Relaxed structures from a DFT study of N at the Σ17 (530)[001] symmetric tilt grain boundary in bcc Mo

They can include metastable forms and reference structures, such as a clean host or a free molecule. Learned potentials proposed many of the starting structures, and made any amorphous part.

A periodic cell (Mo144N), relaxed in r2SCAN with the first 24 atoms held:
145
Lattice="9.4523 0 0 4.7262 9.186 0 0 0 26.3686" pbc="T T T"
Mo 3.284 4.9 0.523
Mo 6.435 4.9 0.523
Mo 9.585 4.9 0.523
Mo 4.811 7.105 0.649
Mo 7.962 7.105 0.649
Mo 11.112 7.105 0.649
Mo 2.116 0.154 1.606
Mo 5.267 0.154 1.606
Mo 8.418 0.154 1.606
Mo 3.649 2.293 1.946
Mo 6.8 2.293 1.946
Mo 9.951 2.293 1.946
Mo 6.012 6.886 24.422
Mo 9.163 6.886 24.422
Mo 12.314 6.886 24.422
Mo 4.479 4.747 24.763
Mo 7.63 4.747 24.763
Mo 10.781 4.747 24.763
Mo 2.448 2.512 25.72
Mo 5.598 2.512 25.72
Mo 8.749 2.512 25.72
Mo 0.921 0.307 25.845
Mo 4.072 0.307 25.845
Mo 7.223 0.307 25.845
Mo 5.048 4.45 2.579
Mo 8.199 4.449 2.58
Mo 11.349 4.449 2.577
Mo 3.485 6.645 3.038
Mo 6.637 6.645 3.035
Mo 9.785 6.646 3.036
Mo 5.149 8.763 3.642
Mo 8.3 8.764 3.641
Mo 11.45 8.763 3.641
Mo 1.992 1.782 4.168
Mo 5.147 1.782 4.168
Mo 8.294 1.781 4.17
Mo 3.542 3.931 4.692
Mo 6.694 3.932 4.694
Mo 9.844 3.931 4.694
Mo 5.116 6.095 5.231
Mo 8.268 6.092 5.229
Mo 11.418 6.093 5.229
Mo 6.702 8.243 5.781
Mo 9.855 8.242 5.783
Mo 13.005 8.248 5.782
Mo 3.554 1.228 6.297
Mo 6.71 1.225 6.302
Mo 9.852 1.223 6.302
Mo 1.967 3.393 6.855
Mo 5.12 3.393 6.854
Mo 8.269 3.383 6.851
Mo 3.548 5.56 7.385
Mo 6.696 5.556 7.391
Mo 9.851 5.556 7.392
Mo 8.287 7.708 7.939
Mo 11.44 7.701 7.943
Mo 5.139 7.702 7.951
Mo 1.968 0.689 8.458
Mo 5.148 0.69 8.455
Mo 8.279 0.676 8.477
Mo 6.672 2.824 8.999
Mo 9.83 2.817 8.987
Mo 3.528 2.864 8.973
Mo 5.1 5.029 9.535
Mo 8.239 4.974 9.502
Mo 11.397 5.02 9.537
Mo 13.05 7.137 10.137
Mo 6.797 7.134 10.173
Mo 9.858 7.118 10.174
Mo 3.614 0.318 10.487
Mo 0.467 0.156 10.594
Mo 6.772 0.154 10.605
Mo 1.855 2.301 11.239
Mo 5.03 2.327 11.245
Mo 8.159 2.289 11.232
Mo 9.698 4.404 11.548
Mo 3.401 4.427 11.581
Mo 6.539 4.465 11.587
N 8.414 7.743 11.558
Mo 5.333 6.669 12.484
Mo 11.765 6.641 12.584
Mo 6.956 8.837 12.616
Mo 10.053 8.815 12.627
Mo 13.246 8.871 12.651
Mo 8.782 6.404 13.027
Mo 7.711 4.164 13.744
Mo 10.871 4.243 13.71
Mo 4.584 4.263 13.726
Mo 6.177 2.014 13.84
Mo 9.367 2.041 13.825
Mo 3.028 2.059 13.859
Mo 5.756 8.994 14.793
Mo 8.919 9.041 14.814
Mo 12.06 9.011 14.8
Mo 4.219 6.866 15.128
Mo 7.362 6.874 15.189
Mo 10.542 6.879 15.171
Mo 2.807 4.719 15.769
Mo 5.96 4.706 15.792
Mo 9.113 4.71 15.781
Mo 4.377 2.529 16.242
Mo 10.677 2.526 16.236
Mo 7.532 2.509 16.257
Mo 2.721 0.41 16.84
Mo 5.873 0.407 16.842
Mo 9.026 0.403 16.837
Mo 5.879 7.39 17.38
Mo 9.031 7.393 17.373
Mo 12.186 7.392 17.378
Mo 4.328 5.248 17.895
Mo 7.484 5.245 17.902
Mo 10.635 5.247 17.896
Mo 2.757 3.089 18.43
Mo 5.908 3.084 18.438
Mo 9.06 3.085 18.436
Mo 1.174 0.934 18.984
Mo 4.325 0.934 18.986
Mo 7.477 0.933 18.986
Mo 4.324 7.956 19.508
Mo 7.473 7.958 19.512
Mo 10.628 7.958 19.511
Mo 5.907 5.794 20.067
Mo 9.06 5.797 20.064
Mo 12.208 5.793 20.066
Mo 4.331 3.632 20.589
Mo 7.482 3.631 20.589
Mo 10.634 3.631 20.589
Mo 2.747 1.481 21.142
Mo 5.898 1.48 21.144
Mo 9.05 1.479 21.142
Mo 5.902 8.505 21.677
Mo 9.052 8.505 21.679
Mo 12.202 8.505 21.677
Mo 4.356 6.361 22.199
Mo 7.506 6.36 22.199
Mo 10.656 6.36 22.199
Mo 2.786 4.159 22.729
Mo 5.937 4.159 22.731
Mo 9.088 4.16 22.729
Mo 1.122 2.041 23.335
Mo 4.273 2.042 23.335
Mo 7.423 2.042 23.335
Mo 7.413 9.032 23.791
Mo 10.564 9.032 23.791
Mo 13.715 9.032 23.792

A periodic cell (Mo144N), relaxed in r2SCAN with the first 24 atoms held:
145
Lattice="9.4523 0 0 4.7262 9.186 0 0 0 26.3686" pbc="T T T"
Mo 3.284 4.9 0.523
Mo 6.435 4.9 0.523
Mo 9.585 4.9 0.523
Mo 4.811 7.105 0.649
Mo 7.962 7.105 0.649
Mo 11.112 7.105 0.649
Mo 2.116 0.154 1.606
Mo 5.267 0.154 1.606
Mo 8.418 0.154 1.606
Mo 3.649 2.293 1.946
Mo 6.8 2.293 1.946
Mo 9.951 2.293 1.946
Mo 6.012 6.886 24.422
Mo 9.163 6.886 24.422
Mo 12.314 6.886 24.422
Mo 4.479 4.747 24.763
Mo 7.63 4.747 24.763
Mo 10.781 4.747 24.763
Mo 2.448 2.512 25.72
Mo 5.598 2.512 25.72
Mo 8.749 2.512 25.72
Mo 0.921 0.307 25.845
Mo 4.072 0.307 25.845
Mo 7.223 0.307 25.845
Mo 5.048 4.436 2.573
Mo 8.199 4.437 2.578
Mo 11.35 4.438 2.577
Mo 3.484 6.632 3.035
Mo 6.635 6.63 3.033
Mo 9.786 6.631 3.036
Mo 5.147 8.748 3.639
Mo 8.298 8.747 3.638
Mo 11.448 8.747 3.638
Mo 1.993 1.763 4.171
Mo 5.145 1.762 4.172
Mo 8.294 1.762 4.171
Mo 3.543 3.905 4.695
Mo 6.694 3.905 4.696
Mo 9.845 3.906 4.695
Mo 5.115 6.06 5.218
Mo 8.265 6.064 5.228
Mo 11.416 6.065 5.227
Mo 6.703 8.212 5.776
Mo 9.852 8.217 5.782
Mo 13.002 8.216 5.779
Mo 3.554 1.194 6.302
Mo 6.7 1.196 6.307
Mo 9.854 1.198 6.307
Mo 1.969 3.357 6.862
Mo 5.116 3.354 6.863
Mo 8.266 3.354 6.864
Mo 3.541 5.511 7.386
Mo 6.692 5.51 7.387
Mo 9.843 5.513 7.389
Mo 5.13 7.649 7.906
Mo 8.281 7.664 7.936
Mo 11.432 7.665 7.933
Mo 1.995 0.648 8.452
Mo 5.132 0.65 8.479
Mo 8.279 0.646 8.471
Mo 3.532 2.79 9.006
Mo 6.682 2.781 9.02
Mo 9.828 2.793 9.013
Mo 5.093 4.985 9.54
Mo 8.244 4.984 9.536
Mo 11.394 4.987 9.533
Mo 6.754 7.095 10.125
Mo 9.904 7.112 10.124
Mo 13.042 7.089 10.122
Mo 0.474 0.015 10.476
Mo 3.621 0.101 10.583
Mo 6.779 0.108 10.576
Mo 1.849 2.275 11.224
Mo 4.991 2.258 11.273
Mo 8.211 2.263 11.28
Mo 3.391 4.416 11.588
Mo 6.547 4.394 11.572
Mo 9.687 4.497 11.587
N 9.882 1.163 12.25
Mo 8.524 6.709 12.542
Mo 11.676 6.656 12.496
Mo 5.427 6.63 12.608
Mo 10.144 8.868 12.649
Mo 13.306 8.793 12.66
Mo 6.938 8.905 12.664
Mo 4.569 4.285 13.721
Mo 7.726 4.294 13.718
Mo 10.893 4.297 13.726
Mo 6.15 2.125 13.892
Mo 2.995 2.131 13.998
Mo 9.267 2.148 14.019
Mo 5.782 9.057 14.845
Mo 8.899 9.072 14.769
Mo 12.057 9.071 14.777
Mo 4.223 6.916 15.135
Mo 7.385 6.922 15.133
Mo 10.527 6.921 15.134
Mo 2.809 4.785 15.796
Mo 5.964 4.78 15.777
Mo 9.112 4.793 15.79
Mo 4.378 2.578 16.252
Mo 7.521 2.581 16.264
Mo 10.681 2.591 16.27
Mo 5.877 0.449 16.835
Mo 2.734 0.451 16.85
Mo 9.024 0.452 16.847
Mo 5.88 7.445 17.372
Mo 9.033 7.449 17.366
Mo 12.182 7.448 17.367
Mo 4.335 5.296 17.897
Mo 7.483 5.297 17.896
Mo 10.633 5.298 17.9
Mo 2.764 3.13 18.445
Mo 5.912 3.13 18.437
Mo 9.063 3.131 18.437
Mo 1.176 0.974 18.99
Mo 4.329 0.971 18.987
Mo 7.477 0.972 18.989
Mo 4.326 7.992 19.51
Mo 7.477 7.992 19.511
Mo 10.628 7.992 19.509
Mo 5.91 5.832 20.065
Mo 9.06 5.833 20.062
Mo 12.212 5.835 20.064
Mo 4.333 3.663 20.588
Mo 7.482 3.663 20.589
Mo 10.634 3.664 20.592
Mo 2.75 1.504 21.147
Mo 5.899 1.504 21.143
Mo 9.051 1.506 21.144
Mo 5.9 8.529 21.677
Mo 9.051 8.528 21.678
Mo 12.202 8.529 21.679
Mo 4.357 6.379 22.199
Mo 7.507 6.38 22.2
Mo 10.658 6.381 22.2
Mo 2.786 4.178 22.727
Mo 5.938 4.177 22.727
Mo 9.089 4.178 22.728
Mo 1.118 2.054 23.336
Mo 4.269 2.054 23.335
Mo 7.42 2.055 23.337
Mo 7.413 9.042 23.792
Mo 10.564 9.043 23.791
Mo 13.715 9.043 23.792

A periodic cell (Mo144N), relaxed in r2SCAN with the first 24 atoms held:
145
Lattice="9.4523 0 0 4.7262 9.186 0 0 0 26.3686" pbc="T T T"
Mo 3.284 4.9 0.523
Mo 6.435 4.9 0.523
Mo 9.585 4.9 0.523
Mo 4.811 7.105 0.649
Mo 7.962 7.105 0.649
Mo 11.112 7.105 0.649
Mo 2.116 0.154 1.606
Mo 5.267 0.154 1.606
Mo 8.418 0.154 1.606
Mo 3.649 2.293 1.946
Mo 6.8 2.293 1.946
Mo 9.951 2.293 1.946
Mo 6.012 6.886 24.422
Mo 9.163 6.886 24.422
Mo 12.314 6.886 24.422
Mo 4.479 4.747 24.763
Mo 7.63 4.747 24.763
Mo 10.781 4.747 24.763
Mo 2.448 2.512 25.72
Mo 5.598 2.512 25.72
Mo 8.749 2.512 25.72
Mo 0.921 0.307 25.845
Mo 4.072 0.307 25.845
Mo 7.223 0.307 25.845
Mo 5.052 4.433 2.578
Mo 8.202 4.432 2.58
Mo 11.353 4.432 2.58
Mo 3.489 6.625 3.039
Mo 6.64 6.625 3.039
Mo 9.791 6.625 3.037
Mo 5.151 8.74 3.641
Mo 8.302 8.74 3.639
Mo 11.453 8.739 3.639
Mo 1.997 1.753 4.176
Mo 5.149 1.753 4.174
Mo 8.299 1.751 4.175
Mo 3.549 3.893 4.699
Mo 6.7 3.893 4.699
Mo 9.851 3.893 4.698
Mo 5.123 6.051 5.23
Mo 8.273 6.051 5.23
Mo 11.424 6.051 5.231
Mo 6.71 8.2 5.784
Mo 9.861 8.201 5.783
Mo 13.012 8.201 5.788
Mo 3.56 1.177 6.309
Mo 6.711 1.179 6.311
Mo 9.863 1.18 6.313
Mo 1.976 3.335 6.872
Mo 5.127 3.335 6.867
Mo 8.276 3.334 6.867
Mo 3.556 5.493 7.392
Mo 6.704 5.491 7.392
Mo 9.858 5.493 7.391
Mo 5.145 7.643 7.936
Mo 8.297 7.64 7.931
Mo 11.449 7.641 7.938
Mo 2.002 0.625 8.475
Mo 5.154 0.625 8.472
Mo 8.303 0.621 8.481
Mo 3.542 2.757 9.014
Mo 6.689 2.754 9.029
Mo 9.836 2.756 9.023
Mo 5.099 4.959 9.538
Mo 8.253 4.96 9.526
Mo 11.406 4.961 9.535
Mo 6.782 7.066 10.134
Mo 9.939 7.073 10.131
Mo 13.08 7.07 10.145
Mo 0.514 0.039 10.557
Mo 3.673 0.057 10.552
Mo 6.816 0.065 10.581
Mo 1.837 2.232 11.284
Mo 4.97 2.231 11.293
Mo 8.137 2.24 11.25
Mo 3.379 4.379 11.583
Mo 6.53 4.367 11.571
Mo 9.675 4.397 11.572
Mo 8.642 6.594 12.532
Mo 5.48 6.591 12.605
Mo 11.779 6.64 12.61
Mo 7.102 8.742 12.649
Mo 13.365 8.811 12.643
N 0.87 0.977 12.728
Mo 10.199 8.853 12.653
Mo 4.519 4.272 13.733
Mo 7.662 4.311 13.724
Mo 10.831 4.348 13.736
Mo 6.109 2.134 13.934
Mo 2.901 2.155 13.991
Mo 9.206 2.18 14.021
Mo 8.907 9.102 14.747
Mo 5.764 9.087 14.754
Mo 12.068 9.101 14.758
Mo 4.234 6.946 15.138
Mo 10.53 6.948 15.147
Mo 7.389 6.941 15.154
Mo 2.786 4.814 15.786
Mo 5.936 4.813 15.773
Mo 9.082 4.824 15.782
Mo 4.345 2.596 16.244
Mo 7.492 2.608 16.274
Mo 10.653 2.614 16.266
Mo 2.711 0.469 16.821
Mo 5.866 0.472 16.823
Mo 9.017 0.473 16.825
Mo 5.87 7.477 17.356
Mo 9.021 7.476 17.362
Mo 12.174 7.474 17.362
Mo 4.322 5.316 17.892
Mo 7.469 5.318 17.898
Mo 10.619 5.321 17.897
Mo 2.749 3.147 18.435
Mo 5.897 3.149 18.433
Mo 9.048 3.151 18.431
Mo 1.161 0.991 18.98
Mo 4.313 0.99 18.98
Mo 7.464 0.987 18.984
Mo 4.314 8.01 19.506
Mo 7.464 8.011 19.505
Mo 10.617 8.012 19.506
Mo 9.05 5.849 20.06
Mo 12.201 5.849 20.059
Mo 5.899 5.851 20.058
Mo 4.323 3.677 20.584
Mo 7.473 3.677 20.587
Mo 10.625 3.678 20.587
Mo 2.742 1.516 21.141
Mo 5.891 1.518 21.141
Mo 9.043 1.519 21.139
Mo 5.893 8.541 21.674
Mo 9.044 8.54 21.675
Mo 12.195 8.54 21.675
Mo 4.351 6.388 22.198
Mo 7.502 6.39 22.199
Mo 10.653 6.39 22.199
Mo 2.782 4.186 22.722
Mo 5.933 4.187 22.724
Mo 9.084 4.187 22.724
Mo 1.114 2.061 23.334
Mo 4.265 2.061 23.331
Mo 7.415 2.061 23.334
Mo 7.409 9.048 23.789
Mo 10.56 9.049 23.79
Mo 13.711 9.049 23.789

A periodic cell (Mo144N), relaxed in r2SCAN with the first 24 atoms held:
145
Lattice="9.4523 0 0 4.7262 9.186 0 0 0 26.3686" pbc="T T T"
Mo 3.284 4.9 0.523
Mo 6.435 4.9 0.523
Mo 9.585 4.9 0.523
Mo 4.811 7.105 0.649
Mo 7.962 7.105 0.649
Mo 11.112 7.105 0.649
Mo 2.116 0.154 1.606
Mo 5.267 0.154 1.606
Mo 8.418 0.154 1.606
Mo 3.649 2.293 1.946
Mo 6.8 2.293 1.946
Mo 9.951 2.293 1.946
Mo 6.012 6.886 24.422
Mo 9.163 6.886 24.422
Mo 12.314 6.886 24.422
Mo 4.479 4.747 24.763
Mo 7.63 4.747 24.763
Mo 10.781 4.747 24.763
Mo 2.448 2.512 25.72
Mo 5.598 2.512 25.72
Mo 8.749 2.512 25.72
Mo 0.921 0.307 25.845
Mo 4.072 0.307 25.845
Mo 7.223 0.307 25.845
Mo 5.05 4.437 2.575
Mo 8.2 4.437 2.574
Mo 11.352 4.44 2.578
Mo 3.486 6.634 3.034
Mo 6.636 6.632 3.039
Mo 9.786 6.634 3.033
Mo 5.148 8.748 3.641
Mo 8.299 8.749 3.642
Mo 11.451 8.749 3.64
Mo 1.996 1.756 4.16
Mo 5.145 1.762 4.172
Mo 8.295 1.764 4.173
Mo 3.546 3.904 4.689
Mo 6.694 3.906 4.693
Mo 9.843 3.902 4.686
Mo 5.12 6.069 5.225
Mo 8.261 6.068 5.222
Mo 11.418 6.072 5.224
Mo 6.704 8.219 5.784
Mo 9.854 8.22 5.783
Mo 13.005 8.22 5.785
Mo 3.556 1.189 6.311
Mo 6.705 1.193 6.314
Mo 9.855 1.189 6.309
Mo 1.97 3.324 6.814
Mo 5.122 3.351 6.861
Mo 8.268 3.352 6.862
Mo 3.56 5.524 7.373
Mo 6.699 5.525 7.387
Mo 9.833 5.521 7.355
Mo 8.287 7.678 7.948
Mo 11.44 7.677 7.947
Mo 5.139 7.675 7.95
Mo 1.981 0.644 8.489
Mo 5.135 0.64 8.489
Mo 8.281 0.64 8.491
Mo 3.543 2.776 8.999
Mo 6.683 2.8 9.006
Mo 9.824 2.783 8.997
Mo 11.396 4.881 9.345
Mo 5.101 4.997 9.521
Mo 8.252 4.997 9.523
Mo 6.77 7.114 10.159
Mo 9.939 7.113 10.162
Mo 13.018 7.119 10.194
Mo 0.471 0.12 10.613
Mo 3.631 0.122 10.618
Mo 6.782 0.192 10.613
N 11.453 5.979 11.089
Mo 1.863 2.277 11.248
Mo 5.027 2.284 11.243
Mo 8.197 2.323 11.251
Mo 3.376 4.425 11.542
Mo 6.553 4.432 11.575
Mo 9.741 4.497 11.582
Mo 5.495 6.664 12.585
Mo 8.594 6.741 12.646
Mo 6.957 8.887 12.668
Mo 10.129 8.876 12.674
Mo 13.255 8.886 12.687
Mo 11.916 6.615 13.006
Mo 4.567 4.321 13.693
Mo 7.747 4.316 13.705
Mo 3.078 2.102 13.796
Mo 9.353 2.099 13.83
Mo 10.851 4.249 13.77
Mo 6.2 2.113 13.883
Mo 5.766 9.07 14.812
Mo 8.927 9.078 14.804
Mo 12.067 9.105 14.831
Mo 7.381 6.927 15.146
Mo 4.244 6.936 15.196
Mo 10.519 6.94 15.206
Mo 2.817 4.781 15.772
Mo 5.96 4.776 15.768
Mo 9.105 4.772 15.79
Mo 4.381 2.595 16.234
Mo 7.532 2.592 16.243
Mo 10.684 2.578 16.246
Mo 2.727 0.46 16.84
Mo 5.871 0.462 16.858
Mo 9.027 0.463 16.853
Mo 5.881 7.443 17.381
Mo 9.023 7.446 17.39
Mo 12.179 7.448 17.387
Mo 4.332 5.296 17.9
Mo 7.477 5.294 17.9
Mo 10.632 5.296 17.905
Mo 2.759 3.133 18.43
Mo 5.907 3.135 18.432
Mo 9.059 3.133 18.439
Mo 1.175 0.977 18.99
Mo 4.322 0.981 18.989
Mo 7.476 0.978 18.992
Mo 4.327 7.996 19.517
Mo 7.474 7.995 19.509
Mo 10.623 7.996 19.521
Mo 5.906 5.829 20.066
Mo 9.057 5.829 20.071
Mo 12.209 5.831 20.067
Mo 4.33 3.664 20.591
Mo 7.481 3.664 20.592
Mo 10.632 3.663 20.589
Mo 2.746 1.507 21.142
Mo 5.896 1.51 21.144
Mo 9.048 1.508 21.145
Mo 5.898 8.53 21.68
Mo 9.05 8.532 21.679
Mo 12.2 8.531 21.682
Mo 4.356 6.381 22.202
Mo 7.508 6.383 22.201
Mo 10.658 6.38 22.203
Mo 2.786 4.178 22.727
Mo 5.937 4.178 22.728
Mo 9.087 4.177 22.729
Mo 1.119 2.056 23.336
Mo 4.27 2.055 23.337
Mo 7.421 2.055 23.337
Mo 7.412 9.044 23.793
Mo 10.563 9.044 23.791
Mo 13.714 9.044 23.791

A periodic cell (Mo144N), relaxed in r2SCAN with the first 24 atoms held:
145
Lattice="9.4523 0 0 4.7262 9.186 0 0 0 26.3686" pbc="T T T"
Mo 3.284 4.9 0.523
Mo 6.435 4.9 0.523
Mo 9.585 4.9 0.523
Mo 4.811 7.105 0.649
Mo 7.962 7.105 0.649
Mo 11.112 7.105 0.649
Mo 2.116 0.154 1.606
Mo 5.267 0.154 1.606
Mo 8.418 0.154 1.606
Mo 3.649 2.293 1.946
Mo 6.8 2.293 1.946
Mo 9.951 2.293 1.946
Mo 6.012 6.886 24.422
Mo 9.163 6.886 24.422
Mo 12.314 6.886 24.422
Mo 4.479 4.747 24.763
Mo 7.63 4.747 24.763
Mo 10.781 4.747 24.763
Mo 2.448 2.512 25.72
Mo 5.598 2.512 25.72
Mo 8.749 2.512 25.72
Mo 0.921 0.307 25.845
Mo 4.072 0.307 25.845
Mo 7.223 0.307 25.845
Mo 5.04 4.466 2.573
Mo 8.191 4.466 2.575
Mo 11.342 4.466 2.575
Mo 3.47 6.666 3.03
Mo 6.622 6.666 3.03
Mo 9.772 6.667 3.032
Mo 5.141 8.793 3.646
Mo 8.292 8.794 3.643
Mo 11.443 8.793 3.643
Mo 1.985 1.813 4.165
Mo 5.137 1.814 4.168
Mo 8.289 1.814 4.165
Mo 3.53 3.966 4.69
Mo 6.682 3.966 4.689
Mo 9.832 3.965 4.688
Mo 5.106 6.13 5.22
Mo 8.255 6.132 5.218
Mo 11.408 6.132 5.217
Mo 6.689 8.295 5.777
Mo 9.84 8.296 5.775
Mo 12.993 8.295 5.776
Mo 3.537 1.284 6.306
Mo 6.688 1.284 6.305
Mo 9.839 1.284 6.309
Mo 1.955 3.445 6.854
Mo 5.102 3.449 6.857
Mo 8.251 3.444 6.854
Mo 3.53 5.609 7.374
Mo 6.671 5.609 7.372
Mo 9.829 5.613 7.365
Mo 5.111 7.767 7.921
Mo 8.259 7.779 7.924
Mo 11.415 7.78 7.921
Mo 1.957 0.767 8.468
Mo 5.106 0.771 8.464
Mo 8.256 0.765 8.47
Mo 3.508 2.911 9.016
Mo 6.659 2.91 9.009
Mo 9.813 2.923 9.016
Mo 5.089 5.09 9.545
Mo 8.222 5.104 9.511
Mo 11.405 5.103 9.513
Mo 9.883 7.288 10.049
Mo 6.726 7.236 10.081
Mo 13.029 7.225 10.084
Mo 0.435 0.202 10.563
Mo 6.738 0.249 10.593
Mo 3.577 0.26 10.585
Mo 5.018 2.378 11.235
Mo 8.22 2.373 11.243
Mo 1.811 2.379 11.266
Mo 9.741 4.785 11.513
Mo 3.419 4.553 11.616
Mo 6.564 4.56 11.621
Mo 5.283 6.752 12.389
Mo 8.389 6.813 12.366
Mo 11.585 6.766 12.375
N 9.636 3.073 12.601
Mo 6.888 8.943 12.636
Mo 10.044 8.918 12.636
Mo 13.195 8.894 12.631
Mo 7.957 4.214 13.671
Mo 11.049 4.177 13.691
Mo 4.721 4.252 13.706
Mo 6.236 2.047 13.793
Mo 3.147 2.017 13.871
Mo 9.264 1.843 14.132
Mo 5.75 8.877 14.825
Mo 8.894 8.912 14.799
Mo 12.026 8.911 14.799
Mo 10.503 6.753 15.04
Mo 7.36 6.749 15.06
Mo 4.19 6.769 15.079
Mo 2.877 4.62 15.827
Mo 6.028 4.61 15.803
Mo 9.17 4.619 15.834
Mo 4.425 2.449 16.227
Mo 1.282 2.449 16.27
Mo 7.558 2.446 16.256
Mo 2.737 0.317 16.843
Mo 5.885 0.319 16.834
Mo 9.03 0.305 16.87
Mo 5.893 7.302 17.362
Mo 9.047 7.306 17.351
Mo 12.195 7.312 17.36
Mo 4.359 5.183 17.901
Mo 7.508 5.183 17.899
Mo 10.662 5.186 17.9
Mo 5.933 3.013 18.447
Mo 9.084 3.01 18.449
Mo 2.785 3.013 18.451
Mo 1.194 0.864 18.986
Mo 4.345 0.869 18.978
Mo 7.491 0.866 18.988
Mo 4.342 7.893 19.514
Mo 7.493 7.895 19.504
Mo 10.643 7.899 19.501
Mo 5.925 5.745 20.064
Mo 9.075 5.745 20.064
Mo 12.226 5.745 20.066
Mo 4.348 3.582 20.591
Mo 7.497 3.584 20.592
Mo 10.649 3.584 20.594
Mo 2.762 1.433 21.144
Mo 5.913 1.432 21.146
Mo 9.063 1.434 21.144
Mo 5.913 8.465 21.676
Mo 9.063 8.466 21.674
Mo 12.213 8.466 21.677
Mo 4.363 6.327 22.197
Mo 7.515 6.329 22.195
Mo 10.664 6.33 22.195
Mo 2.792 4.131 22.736
Mo 5.944 4.131 22.735
Mo 9.095 4.131 22.736
Mo 1.131 2.02 23.338
Mo 4.281 2.019 23.336
Mo 7.433 2.02 23.338
Mo 7.421 9.012 23.792
Mo 10.571 9.012 23.793
Mo 13.723 9.012 23.792

A periodic cell (Mo144N), relaxed in r2SCAN with the first 24 atoms held:
145
Lattice="9.4523 0 0 4.7262 9.186 0 0 0 26.3686" pbc="T T T"
Mo 3.284 4.9 0.523
Mo 6.435 4.9 0.523
Mo 9.585 4.9 0.523
Mo 4.811 7.105 0.649
Mo 7.962 7.105 0.649
Mo 11.112 7.105 0.649
Mo 2.116 0.154 1.606
Mo 5.267 0.154 1.606
Mo 8.418 0.154 1.606
Mo 3.649 2.293 1.946
Mo 6.8 2.293 1.946
Mo 9.951 2.293 1.946
Mo 6.012 6.886 24.422
Mo 9.163 6.886 24.422
Mo 12.314 6.886 24.422
Mo 4.479 4.747 24.763
Mo 7.63 4.747 24.763
Mo 10.781 4.747 24.763
Mo 2.448 2.512 25.72
Mo 5.598 2.512 25.72
Mo 8.749 2.512 25.72
Mo 0.921 0.307 25.845
Mo 4.072 0.307 25.845
Mo 7.223 0.307 25.845
Mo 5.049 4.418 2.575
Mo 8.2 4.42 2.576
Mo 11.351 4.419 2.575
Mo 3.489 6.615 3.033
Mo 6.639 6.614 3.035
Mo 9.788 6.614 3.033
Mo 5.146 8.729 3.636
Mo 8.296 8.727 3.636
Mo 11.446 8.728 3.634
Mo 1.989 1.737 4.178
Mo 5.142 1.74 4.18
Mo 8.292 1.739 4.178
Mo 3.541 3.872 4.697
Mo 6.691 3.877 4.696
Mo 9.84 3.871 4.699
Mo 5.111 6.023 5.216
Mo 8.255 6.026 5.223
Mo 11.41 6.029 5.215
Mo 6.7 8.171 5.771
Mo 9.85 8.179 5.776
Mo 13 8.181 5.774
Mo 3.546 1.157 6.316
Mo 6.696 1.161 6.307
Mo 9.845 1.157 6.318
Mo 1.958 3.306 6.87
Mo 5.105 3.301 6.882
Mo 8.258 3.298 6.874
Mo 6.691 5.448 7.392
Mo 3.547 5.464 7.377
Mo 9.826 5.461 7.378
Mo 5.13 7.579 7.898
Mo 8.288 7.589 7.92
Mo 11.432 7.626 7.895
Mo 1.997 0.537 8.442
Mo 5.136 0.595 8.47
Mo 8.286 0.587 8.473
Mo 6.665 2.706 9.044
Mo 3.464 2.693 9.082
Mo 9.855 2.676 9.091
Mo 11.378 5.053 9.441
Mo 5.071 4.907 9.54
Mo 8.222 4.904 9.546
Mo 3.631 7.023 10.145
Mo 6.786 7.003 10.135
Mo 9.922 7.046 10.143
Mo 3.677 0.004 10.533
N 1.856 3.253 10.485
Mo 5.237 9.107 10.483
Mo 11.538 9.161 10.534
Mo 4.968 2.16 11.345
Mo 8.017 2.137 11.407
Mo 3.329 4.312 11.546
Mo 6.492 4.347 11.587
Mo 9.683 4.292 11.563
Mo 1.514 1.843 11.93
Mo 5.509 6.622 12.641
Mo 8.695 6.562 12.609
Mo 13.489 8.846 12.639
Mo 11.846 6.642 12.694
Mo 7.212 8.719 12.664
Mo 10.307 8.846 12.661
Mo 4.505 4.316 13.726
Mo 7.651 4.33 13.743
Mo 10.792 4.37 13.762
Mo 6.052 2.177 14.017
Mo 2.907 2.188 14.106
Mo 9.17 2.205 14.08
Mo 5.826 9.181 14.7
Mo 8.97 9.153 14.741
Mo 12.126 9.174 14.722
Mo 4.269 6.997 15.138
Mo 7.413 6.975 15.171
Mo 10.57 6.993 15.155
Mo 2.802 4.865 15.785
Mo 5.947 4.854 15.777
Mo 9.097 4.862 15.788
Mo 4.371 2.645 16.295
Mo 7.513 2.648 16.299
Mo 10.672 2.654 16.294
Mo 2.75 0.499 16.834
Mo 5.907 0.501 16.827
Mo 9.057 0.501 16.82
Mo 5.898 7.519 17.352
Mo 9.048 7.514 17.364
Mo 12.202 7.519 17.356
Mo 4.34 5.358 17.9
Mo 7.486 5.356 17.905
Mo 10.641 5.356 17.907
Mo 2.768 3.183 18.444
Mo 5.918 3.18 18.44
Mo 9.065 3.182 18.442
Mo 1.179 1.017 18.988
Mo 4.331 1.015 18.992
Mo 7.484 1.013 18.991
Mo 4.333 8.038 19.51
Mo 7.482 8.037 19.511
Mo 10.635 8.039 19.51
Mo 5.913 5.876 20.062
Mo 9.065 5.876 20.064
Mo 12.216 5.876 20.062
Mo 4.337 3.701 20.592
Mo 7.488 3.699 20.592
Mo 10.639 3.7 20.594
Mo 2.753 1.535 21.146
Mo 5.903 1.537 21.147
Mo 9.055 1.537 21.146
Mo 5.902 8.557 21.678
Mo 9.053 8.558 21.679
Mo 12.204 8.557 21.677
Mo 4.361 6.405 22.202
Mo 7.512 6.405 22.203
Mo 10.663 6.405 22.202
Mo 2.788 4.199 22.723
Mo 5.94 4.199 22.725
Mo 9.09 4.199 22.724
Mo 1.117 2.07 23.336
Mo 4.268 2.07 23.335
Mo 7.418 2.069 23.335
Mo 7.412 9.057 23.792
Mo 10.563 9.057 23.792
Mo 13.714 9.057 23.792
